Relaxed structures from a DFT study of Fe on W's site at the 1/2⟨111⟩ edge dislocation in W (Im-3m)

They can include metastable forms and reference structures, such as a clean host or a free molecule. Learned potentials proposed many of the starting structures, and made any amorphous part.

The defect in the dipole's cell (FeW608, net moment 0.3 μB), relaxed in PBEsol with the first 429 atoms held:
609
Lattice="39.8148 0 0 0.4843 31.2347 -2.5757 0 0 7.7272" pbc="T T T"
W 0.711 15.689 -1.291
W 3.355 15.82 -1.294
W 16.659 15.759 -1.286
W 6.01 15.929 -1.294
W 14.012 15.882 -1.284
W 8.679 15.984 -1.291
W 11.351 15.967 -1.287
W 0.592 20.234 -1.29
W 3.272 20.339 -1.292
W 16.762 20.297 -1.286
W 5.967 20.417 -1.292
W 11.377 20.444 -1.288
W 14.076 20.389 -1.286
W 8.672 20.455 -1.29
W 0.388 24.712 -1.285
W 3.152 24.807 -1.289
W 16.925 24.777 -1.291
W 5.909 24.88 -1.291
W 8.663 24.918 -1.29
W 11.415 24.911 -1.289
W 14.168 24.861 -1.289
W 19.92 29.047 -1.291
W 37.164 28.962 -1.287
W 40.011 29.091 -1.287
W 3.028 29.21 -1.289
W 17.08 29.177 -1.29
W 5.849 29.31 -1.29
W 14.257 29.289 -1.29
W 8.653 29.368 -1.291
W 11.45 29.361 -1.29
W 5.374 9.097 -0.057
W 7.901 9.272 -0.063
W 0.574 0.068 -0.001
W 17.627 0.074 -0.002
W 3.426 0.197 -0.001
W 14.772 0.211 -0.003
W 6.273 0.311 -0.003
W 11.928 0.324 0
W 9.102 0.365 -0.002
W 26.237 4.12 -0.001
W 29.012 4.095 0
W 31.789 4.123 0.001
W 23.455 4.192 0
W 34.573 4.195 0
W 20.657 4.295 0.002
W 37.372 4.295 -0.003
W 0.37 4.408 -0.006
W 17.84 4.415 0.005
W 3.21 4.536 -0.01
W 14.991 4.553 0.006
W 6.105 4.687 -0.01
W 12.079 4.715 -0.001
W 9.093 4.819 0
W 23.569 8.638 -0.002
W 26.292 8.576 -0.002
W 29.019 8.553 -0.001
W 31.748 8.574 0.001
W 34.474 8.634 0.002
W 20.855 8.729 0.001
W 37.193 8.722 -0.002
W 18.154 8.838 0.008
W 39.901 8.827 -0.008
W 2.76 8.949 -0.023
W 15.489 8.968 0.026
W 10.375 9.293 0.041
W 37.052 13.234 0.002
W 21.007 13.252 -0.003
W 18.364 13.384 -0.001
W 39.701 13.363 0
W 2.523 13.502 -0.004
W 15.731 13.528 0.002
W 5.157 13.643 -0.005
W 7.801 13.742 -0.004
W 13.098 13.666 0.002
W 10.452 13.753 0
W 39.592 17.923 -0.003
W 2.43 18.047 -0.005
W 5.097 18.148 -0.005
W 15.82 18.071 0.002
W 7.779 18.21 -0.003
W 10.468 18.217 0
W 13.151 18.166 0.002
W 39.41 22.452 0.003
W 2.308 22.552 -0.002
W 5.031 22.632 -0.004
W 15.933 22.578 -0.001
W 7.758 22.681 -0.003
W 10.486 22.687 -0.001
W 13.212 22.651 0
W 39.164 26.873 0.003
W 2.158 26.983 0
W 16.072 27.02 -0.002
W 4.952 27.076 -0.002
W 7.733 27.134 -0.003
W 10.508 27.145 -0.002
W 13.285 27.104 -0.001
W 21.919 31.124 0
W 36.119 31.087 -0.002
W 38.972 31.217 -0.001
W 12.895 9.13 0.063
W 7.845 6.914 1.249
W 25.276 1.925 1.288
W 28.078 1.872 1.288
W 30.875 1.887 1.288
W 22.458 2.027 1.288
W 33.685 1.962 1.288
W 36.509 2.071 1.286
W 19.623 2.152 1.289
W 39.346 2.193 1.285
W 2.385 2.325 1.284
W 16.77 2.29 1.288
W 13.895 2.44 1.286
W 5.261 2.468 1.286
W 8.141 2.579 1.282
W 11.014 2.568 1.288
W 28.098 6.325 1.287
W 30.85 6.332 1.288
W 22.591 6.436 1.289
W 25.346 6.362 1.287
W 33.605 6.383 1.288
W 19.829 6.534 1.292
W 36.365 6.465 1.286
W 17.058 6.646 1.3
W 39.13 6.564 1.281
W 2.091 6.674 1.271
W 4.908 6.789 1.259
W 14.248 6.765 1.31
W 11.331 6.902 1.325
W 25.418 10.831 1.284
W 28.12 10.79 1.286
W 30.826 10.796 1.288
W 33.528 10.847 1.29
W 22.728 10.913 1.284
W 36.219 10.936 1.29
W 20.054 11.022 1.287
W 38.894 11.047 1.287
W 17.401 11.149 1.293
W 1.731 11.175 1.279
W 4.355 11.326 1.27
W 14.775 11.3 1.302
W 6.958 11.479 1.267
W 9.565 11.543 1.288
W 12.173 11.461 1.306
W 38.766 15.598 1.287
W 1.592 15.734 1.284
W 17.539 15.714 1.289
W 14.896 15.844 1.292
W 4.239 15.86 1.281
W 12.24 15.945 1.29
W 6.899 15.955 1.283
W 9.57 15.986 1.287
W 1.483 20.271 1.284
W 4.169 20.369 1.283
W 6.868 20.435 1.285
W 12.278 20.431 1.289
W 14.973 20.361 1.29
W 9.574 20.457 1.287
W 1.309 24.746 1.289
W 4.072 24.835 1.286
W 15.086 24.836 1.286
W 6.828 24.898 1.285
W 9.58 24.921 1.286
W 12.332 24.899 1.287
W 38.115 29.006 1.289
W 1.141 29.131 1.288
W 18.025 29.135 1.285
W 3.97 29.246 1.286
W 6.786 29.336 1.285
W 12.383 29.343 1.285
W 15.196 29.255 1.286
W 9.586 29.374 1.285
W 3.644 8.994 2.544
W 6.228 9.16 2.504
W 8.746 9.3 2.54
W 18.579 0.028 2.575
W 1.525 0.112 2.575
W 4.377 0.238 2.574
W 15.724 0.166 2.573
W 7.218 0.338 2.571
W 12.874 0.291 2.574
W 10.042 0.362 2.574
W 27.163 4.106 2.575
W 29.937 4.099 2.576
W 32.716 4.143 2.576
W 24.384 4.164 2.575
W 35.505 4.226 2.575
W 21.591 4.258 2.577
W 38.308 4.331 2.572
W 1.313 4.449 2.568
W 18.781 4.373 2.579
W 15.946 4.505 2.583
W 4.167 4.583 2.566
W 7.089 4.737 2.574
W 13.058 4.661 2.581
W 10.076 4.81 2.566
W 24.476 8.614 2.573
W 27.2 8.563 2.574
W 29.928 8.555 2.576
W 32.656 8.59 2.577
W 21.758 8.696 2.575
W 35.381 8.661 2.577
W 19.052 8.8 2.581
W 38.098 8.755 2.572
W 0.982 8.865 2.564
W 16.375 8.921 2.593
W 13.754 9.07 2.625
W 11.222 9.255 2.642
W 35.28 13.158 2.579
W 19.244 13.339 2.574
W 37.936 13.276 2.577
W 0.766 13.408 2.574
W 16.608 13.479 2.577
W 3.401 13.55 2.571
W 13.976 13.623 2.578
W 6.037 13.683 2.571
W 11.336 13.732 2.577
W 8.685 13.758 2.573
W 0.66 17.966 2.572
W 16.705 18.033 2.577
W 3.317 18.084 2.57
W 14.043 18.138 2.578
W 5.99 18.174 2.571
W 8.675 18.219 2.573
W 11.364 18.205 2.576
W 0.498 22.487 2.577
W 16.838 22.548 2.574
W 3.215 22.581 2.572
W 14.12 22.63 2.576
W 5.939 22.653 2.572
W 8.667 22.688 2.573
W 11.395 22.68 2.575
W 40.102 26.911 2.577
W 3.09 27.016 2.574
W 17.005 26.986 2.572
W 5.88 27.1 2.573
W 8.658 27.144 2.573
W 11.433 27.137 2.574
W 14.212 27.08 2.574
W 34.218 31.004 2.575
W 37.07 31.13 2.574
W 20.015 31.216 2.575
W 3.022 6.712 3.841
W 5.87 6.835 3.829
W 5.223 11.382 3.842
W 7.826 11.514 3.846
W 26.212 1.9 3.864
W 29.01 1.869 3.864
W 31.81 1.906 3.864
W 23.399 1.989 3.863
W 34.625 1.996 3.863
W 20.57 2.109 3.864
W 37.454 2.111 3.861
W 0.48 2.236 3.86
W 17.724 2.243 3.864
W 3.342 2.372 3.86
W 14.856 2.39 3.862
W 6.223 2.512 3.862
W 11.973 2.532 3.86
W 9.099 2.584 3.859
W 26.263 6.345 3.862
W 29.015 6.322 3.863
W 31.768 6.345 3.864
W 23.51 6.408 3.863
W 34.524 6.407 3.863
W 20.75 6.499 3.866
W 37.286 6.497 3.86
W 0.238 6.599 3.854
W 17.984 6.607 3.872
W 15.193 6.724 3.884
W 8.96 6.919 3.85
W 12.319 6.864 3.899
W 26.318 10.813 3.861
W 29.022 10.786 3.862
W 31.728 10.808 3.864
W 23.624 10.882 3.859
W 34.427 10.874 3.866
W 20.943 10.983 3.861
W 37.113 10.971 3.865
W 18.283 11.105 3.866
W 39.78 11.088 3.86
W 2.609 11.222 3.852
W 15.648 11.246 3.874
W 13.041 11.413 3.883
W 10.437 11.53 3.874
W 39.646 15.643 3.862
W 18.419 15.668 3.863
W 2.473 15.778 3.858
W 15.778 15.802 3.867
W 5.124 15.897 3.857
W 13.127 15.916 3.867
W 7.788 15.974 3.86
W 10.46 15.981 3.864
W 39.518 20.195 3.863
W 2.377 20.306 3.859
W 15.868 20.331 3.865
W 5.068 20.395 3.859
W 7.77 20.447 3.861
W 13.178 20.412 3.865
W 10.476 20.453 3.863
W 39.28 24.678 3.868
W 2.231 24.778 3.863
W 16.005 24.808 3.861
W 4.99 24.859 3.861
W 7.746 24.911 3.861
W 10.498 24.919 3.862
W 13.25 24.882 3.862
W 39.063 29.049 3.864
W 18.971 29.092 3.86
W 2.086 29.171 3.863
W 16.137 29.217 3.861
W 4.91 29.28 3.861
W 13.319 29.319 3.861
W 7.72 29.356 3.861
W 10.518 29.371 3.861
W 16.676 0.12 5.149
W 5.325 0.277 5.149
W 13.822 0.253 5.149
W 8.161 0.356 5.148
W 36.438 4.259 5.149
W 39.246 4.369 5.146
W 2.259 4.491 5.142
W 5.133 4.634 5.141
W 11.078 4.768 5.137
W 25.384 8.593 5.149
W 39.001 8.79 5.146
W 1.873 8.905 5.135
W 4.513 9.043 5.108
W 7.064 9.223 5.073
W 20.125 13.295 5.148
W 1.645 13.455 5.149
W 4.278 13.598 5.146
W 6.918 13.717 5.147
W 38.711 17.879 5.149
W 1.544 18.008 5.147
W 4.206 18.118 5.146
W 6.884 18.195 5.147
W 4.122 22.608 5.147
W 6.848 22.669 5.148
W 17.939 26.949 5.147
W 6.806 27.119 5.148
W 9.583 27.148 5.149
W 15.141 27.052 5.149
W 39.438 0.025 5.15
W 2.475 0.155 5.151
W 10.984 0.347 5.151
W 25.311 4.14 5.151
W 28.088 4.098 5.151
W 30.863 4.108 5.152
W 22.524 4.224 5.152
W 33.644 4.167 5.151
W 19.72 4.334 5.154
W 16.896 4.459 5.158
W 14.028 4.606 5.156
W 8.095 4.783 5.159
W 28.11 8.556 5.15
W 30.838 8.562 5.152
W 33.565 8.611 5.153
W 22.663 8.666 5.15
W 36.287 8.69 5.151
W 19.952 8.763 5.154
W 17.263 8.878 5.163
W 14.616 9.017 5.187
W 12.057 9.2 5.225
W 9.556 9.3 5.156
W 36.167 13.195 5.154
W 38.819 13.319 5.152
W 17.486 13.431 5.151
W 14.854 13.577 5.154
W 12.218 13.703 5.154
W 9.568 13.762 5.15
W 17.589 17.992 5.153
W 14.932 18.106 5.154
W 9.572 18.221 5.15
W 12.259 18.189 5.153
W 1.403 22.52 5.151
W 15.027 22.606 5.151
W 9.577 22.69 5.15
W 12.304 22.668 5.151
W 38.225 26.834 5.155
W 1.223 26.947 5.152
W 4.022 27.047 5.15
W 12.358 27.123 5.15
W 35.168 31.045 5.15
W 20.968 31.17 5.151
W 38.021 31.173 5.15
W 27.145 1.883 6.44
W 29.943 1.875 6.44
W 32.746 1.932 6.439
W 24.338 1.955 6.439
W 35.567 2.032 6.438
W 21.515 2.067 6.44
W 18.675 2.197 6.44
W 38.399 2.151 6.436
W 1.431 2.28 6.436
W 15.814 2.339 6.439
W 4.301 2.42 6.437
W 12.933 2.49 6.436
W 7.182 2.55 6.436
W 10.057 2.582 6.439
W 27.181 6.332 6.438
W 29.933 6.325 6.439
W 24.428 6.383 6.439
W 32.686 6.362 6.44
W 35.444 6.435 6.438
W 21.671 6.467 6.441
W 38.208 6.53 6.435
W 1.163 6.636 6.426
W 18.907 6.569 6.446
W 3.961 6.749 6.413
W 6.849 6.882 6.393
W 27.219 10.799 6.437
W 29.924 10.788 6.439
W 32.629 10.825 6.441
W 21.835 10.947 6.436
W 24.52 10.855 6.435
W 35.324 10.903 6.442
W 38.005 11.008 6.439
W 0.849 11.131 6.433
W 19.167 11.063 6.44
W 16.523 11.196 6.447
W 3.483 11.273 6.424
W 6.089 11.435 6.417
W 8.694 11.537 6.429
W 37.886 15.553 6.44
W 16.128 6.685 6.456
W 13.293 6.811 6.466
W 10.273 6.922 6.451
W 13.906 11.357 6.457
W 11.304 11.501 6.455
W 29.873 19.722 -1.282
W 27.285 19.75 -1.304
W 32.471 19.842 -1.27
W 24.689 19.884 -1.316
W 22.074 20.049 -1.3
W 35.09 19.986 -1.275
W 37.736 20.115 -1.284
W 19.43 20.183 -1.292
W 28.561 24.229 -1.322
W 25.339 24.405 -1.326
W 34.637 24.495 -1.264
W 22.486 24.555 -1.307
W 37.431 24.603 -1.277
W 19.696 24.675 -1.298
W 28.548 28.645 -1.287
W 25.683 28.73 -1.29
W 31.421 28.699 -1.286
W 34.302 28.83 -1.286
W 22.796 28.895 -1.289
W 31.767 24.38 -1.242
W 26.525 22.02 -0.109
W 29.026 13.025 0
W 23.665 13.138 -0.005
W 26.338 13.053 -0.004
W 31.713 13.052 0.002
W 34.389 13.129 0.003
W 26.372 17.53 -0.003
W 29.021 17.488 -0.001
W 31.669 17.543 0.002
W 23.739 17.664 -0.006
W 34.305 17.661 0.004
W 21.109 17.813 -0.003
W 36.944 17.794 0.001
W 18.472 17.95 0.001
W 28.981 21.939 0.015
W 23.981 22.22 -0.045
W 34.047 22.213 0.035
W 36.706 22.339 0.013
W 21.337 22.366 -0.016
W 18.649 22.482 -0.005
W 27.566 26.421 -0.001
W 30.528 26.462 -0.006
W 24.6 26.614 -0.005
W 33.477 26.62 0.01
W 21.715 26.78 -0.008
W 36.341 26.752 0.008
W 18.881 26.91 -0.005
W 27.613 30.887 -0.001
W 30.434 30.886 0.002
W 24.78 30.981 -0.002
W 33.271 30.969 0.001
W 31.476 22.044 0.077
W 25.468 15.326 1.282
W 28.135 15.258 1.287
W 30.807 15.278 1.291
W 22.817 15.44 1.283
W 33.469 15.356 1.292
W 36.12 15.471 1.29
W 20.177 15.576 1.285
W 28.145 19.703 1.283
W 25.547 19.82 1.265
W 30.744 19.751 1.312
W 33.346 19.882 1.31
W 22.946 19.993 1.272
W 35.97 20.03 1.298
W 20.313 20.14 1.282
W 38.624 20.156 1.29
W 17.654 20.262 1.288
W 26.326 24.342 1.255
W 29.754 24.297 1.324
W 32.743 24.42 1.319
W 23.426 24.513 1.265
W 35.575 24.53 1.308
W 20.622 24.636 1.276
W 38.357 24.64 1.296
W 17.849 24.745 1.283
W 29.502 28.647 1.292
W 26.642 28.687 1.284
W 32.378 28.737 1.287
W 23.76 28.837 1.288
W 35.259 28.875 1.29
W 20.88 28.997 1.286
W 27.347 21.952 2.517
W 24.84 22.159 2.524
W 27.233 13.039 2.572
W 29.922 13.026 2.577
W 24.554 13.104 2.571
W 32.606 13.074 2.578
W 21.891 13.211 2.571
W 27.257 17.509 2.575
W 29.907 17.489 2.577
W 24.617 17.617 2.574
W 32.548 17.579 2.582
W 35.185 17.706 2.581
W 21.987 17.764 2.572
W 37.825 17.839 2.576
W 19.352 17.906 2.576
W 32.313 22.113 2.645
W 22.227 22.321 2.555
W 34.925 22.256 2.604
W 19.548 22.446 2.569
W 37.601 22.377 2.587
W 28.549 26.401 2.58
W 25.59 26.54 2.577
W 31.533 26.522 2.578
W 22.669 26.73 2.568
W 34.439 26.667 2.587
W 37.285 26.793 2.582
W 19.821 26.869 2.57
W 25.728 30.941 2.573
W 28.555 30.874 2.576
W 31.377 30.906 2.578
W 22.879 31.07 2.575
W 29.792 21.954 2.679
W 23.822 19.945 3.849
W 24.376 24.469 3.837
W 21.552 24.598 3.849
W 26.356 15.295 3.86
W 29.025 15.258 3.864
W 31.697 15.296 3.868
W 23.699 15.398 3.857
W 34.354 15.393 3.868
W 21.056 15.53 3.86
W 37.002 15.514 3.865
W 29.006 19.714 3.872
W 26.419 19.777 3.855
W 31.605 19.795 3.895
W 34.214 19.939 3.882
W 21.197 20.096 3.855
W 36.852 20.074 3.872
W 18.544 20.224 3.863
W 27.385 24.24 3.872
W 30.811 24.341 3.913
W 33.698 24.459 3.893
W 36.505 24.567 3.879
W 18.773 24.711 3.857
W 27.596 28.658 3.861
W 30.46 28.663 3.868
W 24.721 28.783 3.863
W 33.342 28.783 3.864
W 21.836 28.947 3.862
W 36.215 28.92 3.866
W 25.445 13.077 5.147
W 22.776 13.171 5.147
W 25.496 17.573 5.15
W 22.863 17.714 5.147
Fe 28.156 21.763 5.136
W 25.774 22.123 5.073
W 23.134 22.276 5.119
W 20.454 22.408 5.14
W 17.745 22.516 5.148
W 29.538 26.418 5.146
W 23.632 26.675 5.145
W 20.766 26.826 5.145
W 26.672 30.91 5.149
W 28.129 13.027 5.15
W 30.818 13.037 5.153
W 33.499 13.098 5.154
W 28.139 17.492 5.151
W 30.787 17.513 5.153
W 33.428 17.618 5.156
W 36.064 17.751 5.154
W 20.232 17.86 5.15
W 30.525 22.034 5.235
W 33.136 22.173 5.204
W 35.801 22.3 5.172
W 38.501 22.414 5.158
W 26.573 26.476 5.153
W 32.51 26.573 5.164
W 35.392 26.71 5.161
W 29.493 30.875 5.153
W 32.323 30.934 5.153
W 23.831 31.024 5.151
W 27.246 15.274 6.437
W 29.917 15.263 6.441
W 32.583 15.325 6.445
W 24.581 15.357 6.433
W 35.238 15.431 6.443
W 21.936 15.485 6.435
W 19.297 15.622 6.438
